Relaxed structures: F-43m GaN(110) on Pnma MoO3(100)

5 cells of GaN(110) on 5 of MoO3(100), with [1-1-2] along [011]; the film is strained by +3.3% and −2.6% in the plane and +0.2% along its normal. The learned potential PET-MAD placed the film on the substrate, for up to three pairs of terminations. DFT then relaxed up to 6 Å on each side of the interface, with the rest of the substrate held and the rest of the film rigid, and the same atoms of each slab alone.

The interface (60 Ga, 30 Mo, 60 N and 90 O atoms), relaxed in r2SCAN+rVV10:
240
Lattice="3.6869 3.9015 0 -11.0606 7.8029 0 0 0 53.76" pbc="T T F"
O -2.768 4.014 7.206
O 0.919 4.014 7.206
O -10.141 7.915 7.206
O -6.454 7.915 7.206
O -2.768 7.915 7.206
Mo -2.768 4.184 8.863
Mo 0.919 4.184 8.863
Mo -10.141 8.085 8.863
Mo -6.454 8.085 8.863
Mo -2.767 8.085 8.863
O -2.769 2.015 9.079
O 0.918 2.015 9.079
O -6.456 5.917 9.079
O -2.769 5.917 9.079
O -6.456 9.818 9.079
O -4.612 3.886 9.403
O -0.925 3.886 9.403
O 2.762 3.886 9.403
O -8.299 7.788 9.403
O -4.612 7.788 9.403
O -2.769 3.903 11.241
O 0.917 3.903 11.241
O -10.143 7.804 11.241
O -6.456 7.804 11.241
O -2.769 7.804 11.241
O -0.927 1.88 11.54
O -4.614 5.781 11.54
O -0.927 5.781 11.54
O -8.3 9.682 11.54
O -4.614 9.682 11.54
Mo -4.61 3.609 11.768
Mo -0.923 3.609 11.768
Mo 2.764 3.609 11.768
Mo -8.297 7.511 11.768
Mo -4.61 7.511 11.768
O -4.609 3.767 13.433
O -0.922 3.767 13.433
O 2.765 3.767 13.433
O -8.296 7.669 13.433
O -4.609 7.669 13.433
O 0.922 1.817 14.028
O -6.452 5.718 14.028
O -2.765 5.718 14.028
O 0.922 5.718 14.028
O -6.452 9.62 14.028
Mo 0.922 1.651 15.694
Mo -6.452 5.553 15.694
Mo -2.765 5.553 15.694
Mo 0.922 5.553 15.694
Mo -6.452 9.454 15.694
O -2.765 3.819 15.916
O 0.922 3.819 15.916
O -10.139 7.721 15.916
O -6.452 7.721 15.916
O -2.765 7.721 15.916
O -0.922 1.95 16.224
O -8.295 5.852 16.224
O -4.609 5.852 16.224
O -0.922 5.852 16.224
O -8.296 9.753 16.224
O -2.765 1.951 18.045
O 0.922 1.951 18.045
O -6.452 5.853 18.045
O -2.765 5.853 18.045
O -6.452 9.754 18.045
O -4.609 3.984 18.353
O -0.922 3.984 18.353
O 2.765 3.984 18.353
O -8.296 7.885 18.353
O -4.609 7.885 18.353
Mo -0.922 2.25 18.575
Mo -8.296 6.152 18.575
Mo -4.609 6.152 18.575
Mo -0.922 6.152 18.575
Mo -8.296 10.053 18.575
O -0.922 2.085 20.241
O -8.295 5.986 20.241
O -4.609 5.986 20.241
O -0.922 5.986 20.241
O -8.296 9.888 20.241
O -2.765 4.035 20.836
O 0.922 4.035 20.836
O -10.139 7.937 20.836
O -6.452 7.937 20.836
O -2.765 7.937 20.836
Mo 0.958 4.2 22.499
Mo -2.736 4.251 22.489
Mo -10.14 8.074 22.501
Mo -6.474 8.095 22.5
Mo -2.768 8.138 22.493
O -2.724 2.023 22.707
O 0.91 1.999 22.739
O -6.429 5.972 22.703
O -2.745 5.98 22.691
O -6.468 9.828 22.733
O -4.593 3.942 23.015
O -0.896 3.934 23.023
O -4.606 7.866 23.045
O 2.779 3.866 23.065
O -8.302 7.805 23.075
O -2.746 3.897 24.646
O 0.88 3.813 24.847
O -2.697 7.887 24.78
O -10.169 7.676 25.034
O -6.427 7.809 24.953
O -4.526 5.928 25.065
O -8.244 5.817 25.152
O -0.89 5.861 25.244
O -0.968 1.783 25.262
Mo -0.957 3.558 25.302
Mo -4.56 3.699 25.261
Mo -4.569 7.652 25.346
O -8.336 9.588 25.266
Mo 2.711 3.588 25.483
Mo -8.304 7.58 25.494
O -1.301 3.846 26.91
O -4.237 4.128 26.877
O -4.308 7.755 27.046
O 2.447 3.609 27.146
O -8.295 7.506 27.212
Ga -4.169 4.427 29.011
N -5.385 5.822 28.974
N -0.97 6.541 29.004
Ga -9.165 6.867 28.993
Ga -4.837 7.596 28.983
N -10.437 8.226 28.987
N -6.059 9.008 28.953
Ga 1.15 2.164 29.145
N -0.106 3.491 29.064
Ga 0.316 5.263 29.188
N -2.024 1.538 30.544
Ga -1.355 3.33 30.511
Ga 3.135 4.135 30.488
N -2.837 4.616 30.475
Ga -6.52 5.653 30.484
Ga -2.137 6.407 30.499
N -7.929 7.022 30.502
N -3.558 7.762 30.482
Ga -7.19 8.807 30.474
N -8.623 10.151 30.546
Ga 1.264 2.171 32.129
N -0.219 3.486 32.128
Ga -3.947 4.471 32.098
Ga 0.499 5.276 32.139
N -5.397 5.81 32.113
N -0.985 6.581 32.116
Ga -9.059 6.847 32.098
Ga -4.664 7.603 32.097
N -10.519 8.184 32.122
N -6.103 8.954 32.116
N -2.058 1.531 33.706
Ga -1.341 3.324 33.699
Ga 3.101 4.109 33.691
N -2.813 4.641 33.686
Ga -6.502 5.657 33.694
Ga -2.086 6.435 33.698
N -7.957 6.996 33.699
N -3.545 7.766 33.692
Ga -7.225 8.786 33.688
N -8.685 10.123 33.708
Ga 1.244 2.148 35.284
N -0.222 3.48 35.283
Ga -3.918 4.489 35.284
Ga 0.506 5.269 35.284
N -5.383 5.821 35.283
N -0.959 6.601 35.283
Ga -9.079 6.83 35.284
Ga -4.655 7.61 35.284
N -10.545 8.162 35.283
N -6.121 8.942 35.283
N -2.065 1.529 36.876
Ga -1.337 3.319 36.876
Ga 3.087 4.099 36.876
N -2.803 4.65 36.876
Ga -6.499 5.66 36.876
Ga -2.074 6.44 36.876
N -7.964 6.991 36.876
N -3.54 7.772 36.876
Ga -7.236 8.781 36.876
N -8.701 10.112 36.876
Ga 1.244 2.148 38.468
N -0.222 3.48 38.468
Ga -3.918 4.489 38.468
Ga 0.506 5.269 38.468
N -5.383 5.821 38.468
N -0.959 6.601 38.468
Ga -9.079 6.83 38.468
Ga -4.655 7.61 38.468
N -10.545 8.162 38.468
N -6.121 8.942 38.468
N -2.065 1.529 40.06
Ga -1.337 3.319 40.06
Ga 3.087 4.099 40.06
N -2.803 4.65 40.06
Ga -6.499 5.66 40.06
Ga -2.074 6.44 40.06
N -7.964 6.991 40.06
N -3.54 7.772 40.06
Ga -7.236 8.781 40.06
N -8.701 10.112 40.06
Ga 1.244 2.148 41.653
N -0.222 3.48 41.652
Ga -3.918 4.489 41.653
Ga 0.506 5.269 41.653
N -5.383 5.821 41.652
N -0.959 6.601 41.652
Ga -9.079 6.83 41.653
Ga -4.655 7.61 41.653
N -10.545 8.162 41.652
N -6.121 8.942 41.652
N -2.074 1.528 43.245
Ga -1.346 3.318 43.219
Ga 3.078 4.098 43.219
N -2.812 4.649 43.245
Ga -6.507 5.659 43.219
Ga -2.083 6.439 43.219
N -7.973 6.99 43.245
N -3.549 7.771 43.245
Ga -7.245 8.78 43.219
N -8.71 10.111 43.245
N -0.213 3.482 44.833
N -5.375 5.823 44.833
N -0.951 6.603 44.833
N -10.536 8.164 44.833
N -6.112 8.944 44.833
Ga 1.228 2.144 44.873
Ga -3.933 4.485 44.873
Ga 0.491 5.266 44.873
Ga -9.095 6.826 44.873
Ga -4.671 7.606 44.873
Ga -1.558 3.296 46.201
Ga 2.866 4.076 46.201
Ga -6.72 5.637 46.201
Ga -2.296 6.417 46.201
Ga -7.457 8.758 46.201
N -2.048 1.536 46.427
N -2.786 4.657 46.427
N -7.947 6.998 46.427
N -3.523 7.778 46.427
N -8.685 10.119 46.427

The strained slab of F-43m GaN(110) alone (60 Ga and 60 N atoms), relaxed in r2SCAN+rVV10:
120
Lattice="3.6869 3.9015 0 -11.0606 7.8029 0 0 0 30.72" pbc="T T F"
N -0.068 3.514 6.605
N -5.23 5.855 6.605
N -0.806 6.636 6.605
N -10.391 8.196 6.605
N -5.967 8.977 6.605
Ga 1.164 2.154 6.826
Ga -3.998 4.494 6.826
Ga 0.426 5.275 6.826
Ga -9.159 6.835 6.826
Ga -4.735 7.615 6.826
N -1.914 1.563 8.199
Ga -1.211 3.348 8.163
Ga 3.213 4.128 8.163
N -2.651 4.684 8.199
Ga -6.373 5.689 8.163
Ga -1.948 6.469 8.163
N -7.813 7.025 8.199
N -3.389 7.805 8.199
Ga -7.11 8.81 8.163
N -8.55 10.146 8.199
Ga 1.377 2.181 9.811
N -0.087 3.512 9.793
Ga -3.785 4.522 9.811
Ga 0.639 5.302 9.811
N -5.249 5.853 9.793
N -0.825 6.633 9.793
Ga -8.946 6.863 9.811
Ga -4.522 7.643 9.811
N -10.411 8.194 9.793
N -5.986 8.974 9.793
N -1.923 1.562 11.385
Ga -1.197 3.353 11.378
Ga 3.227 4.133 11.378
N -2.66 4.683 11.385
Ga -6.358 5.694 11.378
Ga -1.934 6.474 11.378
N -7.822 7.024 11.385
N -3.398 7.804 11.385
Ga -7.096 8.815 11.378
N -8.559 10.145 11.385
Ga 1.382 2.182 12.969
N -0.084 3.513 12.969
Ga -3.779 4.523 12.969
Ga 0.645 5.303 12.969
N -5.245 5.854 12.969
N -0.821 6.635 12.969
Ga -8.941 6.864 12.969
Ga -4.517 7.644 12.969
N -10.407 8.195 12.969
N -5.982 8.976 12.969
N -1.927 1.563 14.561
Ga -1.199 3.352 14.561
Ga 3.225 4.133 14.561
N -2.664 4.684 14.561
Ga -6.36 5.693 14.561
Ga -1.936 6.473 14.561
N -7.826 7.025 14.561
N -3.402 7.805 14.561
Ga -7.098 8.814 14.561
N -8.563 10.146 14.561
Ga 1.382 2.182 16.153
N -0.084 3.513 16.153
Ga -3.779 4.523 16.153
Ga 0.645 5.303 16.153
N -5.245 5.854 16.153
N -0.821 6.635 16.153
Ga -8.941 6.864 16.153
Ga -4.517 7.644 16.153
N -10.407 8.195 16.153
N -5.982 8.976 16.153
N -1.927 1.563 17.745
Ga -1.199 3.352 17.746
Ga 3.225 4.133 17.746
N -2.664 4.684 17.745
Ga -6.36 5.693 17.746
Ga -1.936 6.473 17.746
N -7.826 7.025 17.745
N -3.402 7.805 17.745
Ga -7.098 8.814 17.746
N -8.563 10.146 17.745
Ga 1.382 2.182 19.338
N -0.084 3.513 19.338
Ga -3.779 4.523 19.338
Ga 0.645 5.303 19.338
N -5.245 5.854 19.338
N -0.821 6.635 19.338
Ga -8.941 6.864 19.338
Ga -4.517 7.644 19.338
N -10.407 8.195 19.338
N -5.982 8.976 19.338
N -1.936 1.562 20.93
Ga -1.208 3.351 20.905
Ga 3.217 4.132 20.905
N -2.673 4.683 20.93
Ga -6.369 5.692 20.905
Ga -1.945 6.472 20.905
N -7.835 7.024 20.93
N -3.41 7.804 20.93
Ga -7.106 8.813 20.905
N -8.572 10.145 20.93
N -0.075 3.515 22.519
N -5.236 5.856 22.519
N -0.812 6.636 22.519
N -10.398 8.197 22.519
N -5.974 8.977 22.519
Ga 1.367 2.178 22.558
Ga -3.795 4.519 22.558
Ga 0.629 5.299 22.558
Ga -8.957 6.86 22.558
Ga -4.532 7.64 22.558
Ga -1.42 3.329 23.886
Ga 3.004 4.11 23.886
Ga -6.582 5.67 23.886
Ga -2.157 6.45 23.886
Ga -7.319 8.791 23.886
N -1.91 1.569 24.112
N -2.647 4.69 24.112
N -7.809 7.031 24.112
N -3.385 7.812 24.112
N -8.546 10.152 24.112
